Relaxed crystal structures

GdCoGe (Pnma), relaxed in r2SCAN:
{"group": "Pnma", "cell": {"a": 7.087, "b": 4.352, "c": 7.005}, "sites": [["Gd", "4c", 0.0246, 0.25, 0.1954], ["Co", "4c", 0.3425, 0.25, 0.9309], ["Ge", "4c", 0.1964, 0.25, 0.6048]]}

LaCoGe (Pnma), relaxed in r2SCAN:
{"group": "Pnma", "cell": {"a": 7.619, "b": 4.547, "c": 6.814}, "sites": [["La", "4c", 0.0329, 0.25, 0.1806], ["Co", "4c", 0.3576, 0.25, 0.9261], ["Ge", "4c", 0.1845, 0.25, 0.6122]]}

La2CoGe (Pmmn), relaxed in r2SCAN:
{"group": "Pmmn", "origin": 2, "cell": {"a": 4.254, "b": 4.287, "c": 11.516}, "sites": [["La", "2a", 0.25, 0.25, 0.887], ["La", "2b", 0.25, 0.75, 0.6154], ["Co", "2a", 0.25, 0.25, 0.1904], ["Ge", "2b", 0.25, 0.75, 0.3211]]}

Ce2CoGe (Pmmn), relaxed in r2SCAN:
{"group": "Pmmn", "origin": 2, "cell": {"a": 4.595, "b": 4.198, "c": 9.339}, "sites": [["Ce", "2a", 0.25, 0.25, 0.924], ["Ce", "2b", 0.25, 0.75, 0.6325], ["Co", "2a", 0.25, 0.25, 0.1433], ["Ge", "2b", 0.25, 0.75, 0.2908]]}

Y2CoGe2 (C2/m), relaxed in r2SCAN:
{"group": "C2/m", "cell": {"a": 10.502, "b": 4.216, "c": 10.231, "beta": 118.97}, "sites": [["Y", "4i", 1.0043, 0, 0.3311], ["Y", "4i", 0.1855, 0, 0.1034], ["Co", "4i", 0.2738, 0, 0.6287], ["Ge", "4i", 0.3468, 0, 0.431], ["Ge", "4i", 0.4908, 0, 0.1278]]}

Ce3Co2Ge2 (Immm), relaxed in r2SCAN:
{"group": "Immm", "cell": {"a": 4.575, "b": 4.191, "c": 15.327}, "sites": [["Ce", "2a", 0, 0, 0], ["Ce", "4j", 0.5, 0, 0.2941], ["Co", "4j", 0.5, 0, 0.1605], ["Ge", "4i", 0, 0, 0.4179]]}

Ce2CoGe (Amm2), relaxed in r2SCAN:
{"group": "Amm2", "cell": {"a": 4.133, "b": 4.751, "c": 9.222}, "sites": [["Ce", "2b", 0.5, 0, 0.5], ["Ce", "2a", 0, 0, 0.811], ["Co", "2a", 0, 0, 0.0359], ["Ge", "2b", 0.5, 0, 0.1856]]}

CaCoGe (Pnma), relaxed in r2SCAN:
{"group": "Pnma", "cell": {"a": 7.234, "b": 4.325, "c": 7.06}, "sites": [["Ca", "4c", 0.0097, 0.25, 0.1884], ["Co", "4c", 0.3472, 0.25, 0.9242], ["Ge", "4c", 0.1942, 0.25, 0.6016]]}
